Relaxed surfaces of Li5V12O30 (P2/m)

Miller indices refer to the conventional cell with roughly a = 15.3 Å, b = 3.6 Å, c = 10.2 Å, beta = 107.5°. A slab's termination, or an adsorbate's site, needn't be the most stable one. Unless it was free, the lattice is the bulk crystal's, which may come from another functional.

A (100) slab (10 Li, 60 O and 24 V atoms, net moment 10 μB), relaxed in r2SCAN with the first 46 atoms held:
94
Lattice="7.2134 0 0 0 10.2149 0 0 0 28.9462" pbc="T T F"
O 0 0.429 10.8
O 3.607 0.429 10.8
O 1.803 8.508 11.091
O 5.41 8.508 11.091
V 1.803 0.121 11.342
V 5.41 0.121 11.342
O 0 6.486 11.781
O 3.607 6.486 11.781
V 1.803 6.976 12.108
V 5.41 6.976 12.108
O 1.803 4.991 12.526
O 5.41 4.991 12.526
V 0 4.567 12.786
V 3.607 4.567 12.786
O 1.803 0.275 12.929
O 5.41 0.275 12.929
O 0 2.923 12.901
O 3.607 2.923 12.901
Li 1.803 2.09 13.561
Li 5.41 2.09 13.561
O 1.803 7.583 13.582
O 5.41 7.583 13.582
O 0 5.111 14.473
O 3.607 5.111 14.473
O 1.803 2.638 15.364
O 5.41 2.638 15.364
Li 1.803 8.131 15.385
Li 5.41 8.131 15.385
O 0 7.298 16.046
O 3.607 7.298 16.046
O 1.803 9.946 16.018
O 5.41 9.946 16.018
V 0 5.654 16.16
V 3.607 5.654 16.16
O 1.803 5.23 16.42
O 5.41 5.23 16.42
V 1.803 3.245 16.838
V 5.41 3.245 16.838
O 0 3.736 17.165
O 3.607 3.736 17.165
V 1.803 10.101 17.604
V 5.41 10.101 17.604
O 1.803 1.713 17.855
O 5.41 1.713 17.855
O 0 9.792 18.146
O 3.607 9.792 18.146
O 5.41 7.532 7.037
Li 1.803 3.523 7.988
O 0.306 4.893 8.115
O 3.301 4.893 8.115
Li 3.67 0.234 8.628
Li 7.15 0.234 8.628
V 5.41 7.93 8.564
O 5.41 9.641 8.615
O 0.228 2.207 8.718
O 3.378 2.207 8.718
O 1.803 9.719 8.752
O 0.076 7.574 8.921
O 3.53 7.574 8.921
V 1.803 8.134 9.265
V 0.032 5.642 9.498
V 3.574 5.642 9.498
O 5.41 6.125 9.621
O 1.803 6.163 9.966
V 0.028 2.367 10.326
V 3.578 2.367 10.326
O 3.633 4.159 10.6
O 7.187 4.159 10.6
O 5.41 2.02 10.714
O 1.803 2.065 10.912
O 5.41 8.156 18.034
O 1.803 8.202 18.232
O 0.026 6.062 18.346
O 3.58 6.062 18.346
V 3.635 7.854 18.62
V 7.185 7.854 18.62
O 5.41 4.059 18.98
O 1.803 4.096 19.325
V 3.639 4.579 19.448
V 7.181 4.579 19.448
V 5.41 2.087 19.682
O 3.683 2.647 20.026
O 7.137 2.647 20.026
O 5.41 0.502 20.194
O 3.835 8.014 20.228
O 6.985 8.014 20.228
O 1.803 0.58 20.331
Li 0.063 9.987 20.318
Li 3.543 9.987 20.318
V 1.803 2.291 20.382
O 3.912 5.328 20.831
O 6.908 5.328 20.831
Li 5.41 6.698 20.958
O 1.803 2.689 21.909

A (100) slab with CO added as an adsorbate (1 C, 10 Li, 61 O and 24 V atoms, net moment 10 μB), relaxed in r2SCAN with the first 48 atoms held:
96
Lattice="7.2134 0 0 0 10.2149 0 0 0 28.9462" pbc="T T F"
O 5.41 7.532 5.787
Li 1.803 3.523 6.738
O 0.306 4.893 6.865
O 3.301 4.893 6.865
V 5.41 7.93 7.314
Li 3.67 0.234 7.378
Li 7.15 0.234 7.378
O 5.41 9.641 7.365
O 0.228 2.207 7.468
O 3.378 2.207 7.468
O 1.803 9.719 7.502
O 0.076 7.574 7.671
O 3.53 7.574 7.671
V 1.803 8.134 8.015
V 0.032 5.642 8.248
V 3.574 5.642 8.248
O 5.41 6.125 8.371
O 1.803 6.163 8.716
V 0.028 2.367 9.076
V 3.578 2.367 9.076
O 3.633 4.159 9.35
O 7.187 4.159 9.35
O 0 0.429 9.55
O 3.607 0.429 9.55
O 5.41 2.02 9.464
O 1.803 2.065 9.662
O 1.803 8.508 9.841
O 5.41 8.508 9.841
V 1.803 0.121 10.092
V 5.41 0.121 10.092
O 0 6.486 10.531
O 3.607 6.486 10.531
V 1.803 6.976 10.858
V 5.41 6.976 10.858
O 1.803 4.991 11.276
O 5.41 4.991 11.276
V 0 4.567 11.536
V 3.607 4.567 11.536
O 1.803 0.275 11.679
O 5.41 0.275 11.679
O 0 2.923 11.651
O 3.607 2.923 11.651
Li 1.803 2.09 12.311
Li 5.41 2.09 12.311
O 1.803 7.583 12.332
O 5.41 7.583 12.332
O 0 5.111 13.223
O 3.607 5.111 13.223
O 1.803 2.636 14.081
O 5.41 2.63 14.15
Li 1.803 8.156 14.119
Li 5.41 8.112 14.161
O 5.41 10.013 14.658
O 0.042 7.308 14.786
O 3.565 7.308 14.786
O 1.803 9.939 14.83
V 0.017 5.661 14.913
V 3.59 5.661 14.913
O 1.803 5.227 15.155
O 5.41 5.229 15.165
V 1.803 3.215 15.565
V 5.41 3.292 15.604
O 0.037 3.73 15.913
O 3.57 3.73 15.913
V 5.41 10.09 16.247
V 1.803 10.149 16.41
O 1.803 1.744 16.563
O 5.41 1.695 16.685
O 5.41 8.177 16.665
O 3.634 9.85 16.925
O 7.186 9.85 16.925
O 1.803 8.243 17.022
O 0.02 6.067 17.07
O 3.587 6.067 17.07
V 3.644 7.886 17.34
V 7.176 7.886 17.34
O 5.41 4.059 17.719
O 1.803 4.162 18.064
V 3.628 4.588 18.147
V 7.192 4.588 18.147
V 5.41 2.114 18.557
O 0.005 2.646 18.61
O 3.601 2.646 18.61
O 3.894 8.018 18.944
O 6.926 8.018 18.944
O 1.803 0.548 18.971
Li 0.042 9.988 19.045
Li 3.565 9.988 19.045
O 5.41 0.565 19.141
V 1.803 2.267 19.056
O 3.928 5.291 19.558
O 6.892 5.291 19.558
Li 5.41 6.704 19.639
O 1.803 2.614 20.604
C 5.41 2.959 20.67
O 5.41 3.281 21.744

A (100) slab with CO added as an adsorbate (1 C, 10 Li, 61 O and 24 V atoms, net moment 10 μB), relaxed in r2SCAN with the first 48 atoms held:
96
Lattice="7.2134 0 0 0 10.2149 0 0 0 28.9462" pbc="T T F"
O 5.41 7.532 5.787
Li 1.803 3.523 6.738
O 0.306 4.893 6.865
O 3.301 4.893 6.865
V 5.41 7.93 7.314
Li 3.67 0.234 7.378
Li 7.15 0.234 7.378
O 5.41 9.641 7.365
O 0.228 2.207 7.468
O 3.378 2.207 7.468
O 1.803 9.719 7.502
O 0.076 7.574 7.671
O 3.53 7.574 7.671
V 1.803 8.134 8.015
V 0.032 5.642 8.248
V 3.574 5.642 8.248
O 5.41 6.125 8.371
O 1.803 6.163 8.716
V 0.028 2.367 9.076
V 3.578 2.367 9.076
O 3.633 4.159 9.35
O 7.187 4.159 9.35
O 0 0.429 9.55
O 3.607 0.429 9.55
O 5.41 2.02 9.464
O 1.803 2.065 9.662
O 1.803 8.508 9.841
O 5.41 8.508 9.841
V 1.803 0.121 10.092
V 5.41 0.121 10.092
O 0 6.486 10.531
O 3.607 6.486 10.531
V 1.803 6.976 10.858
V 5.41 6.976 10.858
O 1.803 4.991 11.276
O 5.41 4.991 11.276
V 0 4.567 11.536
V 3.607 4.567 11.536
O 1.803 0.275 11.679
O 5.41 0.275 11.679
O 0 2.923 11.651
O 3.607 2.923 11.651
Li 1.803 2.09 12.311
Li 5.41 2.09 12.311
O 1.803 7.583 12.332
O 5.41 7.583 12.332
O 0 5.111 13.223
O 3.607 5.111 13.223
O 1.803 2.621 14.104
O 5.41 2.647 14.122
Li 1.803 8.168 14.106
Li 5.41 8.067 14.151
O 5.41 9.947 14.606
O 0.061 7.309 14.789
O 3.546 7.309 14.789
O 1.803 9.945 14.831
V 0.026 5.664 14.914
V 3.58 5.664 14.914
O 1.803 5.209 15.157
O 5.41 5.256 15.164
V 1.803 3.213 15.582
V 5.41 3.347 15.559
O 0.048 3.717 15.938
O 3.559 3.717 15.938
V 5.41 10.013 16.197
V 1.803 10.15 16.411
O 1.803 1.721 16.602
O 5.41 1.679 16.675
O 5.41 8.141 16.675
O 3.617 9.836 16.922
O 7.203 9.836 16.922
O 1.803 8.243 17.038
O 0.046 6.067 17.091
O 3.561 6.067 17.091
V 3.636 7.878 17.36
V 7.184 7.878 17.36
O 5.41 4.073 17.715
O 1.803 4.078 18.115
V 3.639 4.597 18.184
V 7.181 4.597 18.184
V 5.41 2.079 18.389
O 3.708 2.64 18.767
O 7.112 2.64 18.767
O 1.803 0.586 19.042
O 3.885 8.036 18.96
O 6.935 8.036 18.96
O 5.41 0.593 19.111
V 1.803 2.297 19.128
Li 0.036 10.004 19.061
Li 3.57 10.004 19.061
O 3.91 5.33 19.574
O 6.91 5.33 19.574
Li 5.41 6.755 19.758
O 1.803 2.662 20.662
C 5.41 6.78 22.037
O 5.41 6.596 23.144

A (100) slab with CO added as an adsorbate (1 C, 10 Li, 61 O and 24 V atoms, net moment 12 μB), relaxed in r2SCAN with the first 48 atoms held:
96
Lattice="7.2134 0 0 0 10.2149 0 0 0 28.9462" pbc="T T F"
O 5.41 7.532 5.787
Li 1.803 3.523 6.738
O 0.306 4.893 6.865
O 3.301 4.893 6.865
V 5.41 7.93 7.314
Li 3.67 0.234 7.378
Li 7.15 0.234 7.378
O 5.41 9.641 7.365
O 0.228 2.207 7.468
O 3.378 2.207 7.468
O 1.803 9.719 7.502
O 0.076 7.574 7.671
O 3.53 7.574 7.671
V 1.803 8.134 8.015
V 0.032 5.642 8.248
V 3.574 5.642 8.248
O 5.41 6.125 8.371
O 1.803 6.163 8.716
V 0.028 2.367 9.076
V 3.578 2.367 9.076
O 3.633 4.159 9.35
O 7.187 4.159 9.35
O 0 0.429 9.55
O 3.607 0.429 9.55
O 5.41 2.02 9.464
O 1.803 2.065 9.662
O 1.803 8.508 9.841
O 5.41 8.508 9.841
V 1.803 0.121 10.092
V 5.41 0.121 10.092
O 0 6.486 10.531
O 3.607 6.486 10.531
V 1.803 6.976 10.858
V 5.41 6.976 10.858
O 1.803 4.991 11.276
O 5.41 4.991 11.276
V 0 4.567 11.536
V 3.607 4.567 11.536
O 1.803 0.275 11.679
O 5.41 0.275 11.679
O 0 2.923 11.651
O 3.607 2.923 11.651
Li 1.803 2.09 12.311
Li 5.41 2.09 12.311
O 1.803 7.583 12.332
O 5.41 7.583 12.332
O 0 5.111 13.223
O 3.607 5.111 13.223
O 5.41 2.641 14.128
Li 1.803 8.132 14.104
Li 5.41 8.059 14.147
O 1.803 2.57 14.154
O 5.41 9.926 14.648
O 0.059 7.298 14.825
O 3.548 7.298 14.825
O 1.803 9.918 14.801
V 0.014 5.647 14.909
V 3.593 5.647 14.91
O 1.803 5.176 15.177
O 5.41 5.238 15.185
V 1.803 3.258 15.586
V 5.41 3.326 15.569
O 0.037 3.742 15.966
O 3.57 3.742 15.966
V 5.41 10.013 16.237
V 1.803 10.058 16.385
O 5.41 1.668 16.669
O 1.803 1.751 16.75
O 5.41 8.134 16.727
O 3.636 9.823 16.985
O 7.184 9.823 16.985
O 1.803 8.224 17.056
O 0.024 6.076 17.152
O 3.583 6.076 17.152
V 3.646 7.879 17.407
V 7.174 7.879 17.407
O 5.41 4.062 17.783
O 1.803 4.137 18.144
V 3.646 4.611 18.224
V 7.174 4.611 18.224
V 5.41 2.086 18.39
V 1.803 2.162 18.574
O 3.671 2.638 18.737
O 7.149 2.638 18.737
O 3.892 8.029 19.015
O 6.928 8.029 19.015
Li 3.63 9.996 19.114
Li 7.191 9.996 19.114
O 1.803 0.618 19.222
O 5.41 0.623 19.187
O 3.907 5.305 19.65
O 6.913 5.305 19.65
Li 5.41 6.716 19.702
O 1.803 3.106 20.904
C 1.803 4.139 21.447
O 1.803 5.13 22.037

A (100) slab (10 Li, 60 O and 24 V atoms, net moment 10 μB), relaxed in r2SCAN with the first 48 atoms held:
94
Lattice="7.2134 0 0 0 10.2149 0 0 0 28.9462" pbc="T T F"
O 5.41 7.532 5.787
Li 1.803 3.523 6.738
O 0.306 4.893 6.865
O 3.301 4.893 6.865
V 5.41 7.93 7.314
Li 3.67 0.234 7.378
Li 7.15 0.234 7.378
O 5.41 9.641 7.365
O 0.228 2.207 7.468
O 3.378 2.207 7.468
O 1.803 9.719 7.502
O 0.076 7.574 7.671
O 3.53 7.574 7.671
V 1.803 8.134 8.015
V 0.032 5.642 8.248
V 3.574 5.642 8.248
O 5.41 6.125 8.371
O 1.803 6.163 8.716
V 0.028 2.367 9.076
V 3.578 2.367 9.076
O 3.633 4.159 9.35
O 7.187 4.159 9.35
O 0 0.429 9.55
O 3.607 0.429 9.55
O 5.41 2.02 9.464
O 1.803 2.065 9.662
O 1.803 8.508 9.841
O 5.41 8.508 9.841
V 1.803 0.121 10.092
V 5.41 0.121 10.092
O 0 6.486 10.531
O 3.607 6.486 10.531
V 1.803 6.976 10.858
V 5.41 6.976 10.858
O 1.803 4.991 11.276
O 5.41 4.991 11.276
V 0 4.567 11.536
V 3.607 4.567 11.536
O 1.803 0.275 11.679
O 5.41 0.275 11.679
O 0 2.923 11.651
O 3.607 2.923 11.651
Li 1.803 2.09 12.311
Li 5.41 2.09 12.311
O 1.803 7.583 12.332
O 5.41 7.583 12.332
O 0 5.111 13.223
O 3.607 5.111 13.223
O 1.803 2.624 14.102
O 5.41 2.647 14.123
Li 5.41 8.077 14.15
Li 1.803 8.174 14.106
O 5.41 9.953 14.606
O 0.061 7.311 14.787
O 3.546 7.311 14.787
O 1.803 9.946 14.839
V 0.026 5.667 14.913
V 3.581 5.667 14.913
O 1.803 5.211 15.157
O 5.41 5.258 15.163
V 1.803 3.217 15.579
V 5.41 3.348 15.559
O 0.048 3.719 15.937
O 3.559 3.719 15.937
V 5.41 10.016 16.197
V 1.803 10.155 16.419
O 1.803 1.726 16.602
O 5.41 1.682 16.675
O 5.41 8.143 16.672
O 3.617 9.837 16.925
O 7.203 9.837 16.925
O 1.803 8.245 17.047
O 0.046 6.069 17.089
O 3.561 6.069 17.089
V 3.638 7.881 17.36
V 7.182 7.881 17.36
O 5.41 4.077 17.71
O 1.803 4.084 18.118
V 3.64 4.599 18.182
V 7.18 4.599 18.182
V 5.41 2.08 18.389
O 3.709 2.644 18.765
O 7.111 2.644 18.765
O 1.803 0.586 19.034
O 3.897 8.032 18.96
O 6.923 8.032 18.96
O 5.41 0.593 19.11
V 1.803 2.297 19.125
Li 0.037 9.999 19.078
Li 3.569 9.999 19.078
O 3.921 5.336 19.569
O 6.899 5.336 19.569
Li 5.41 6.728 19.696
O 1.803 2.657 20.658
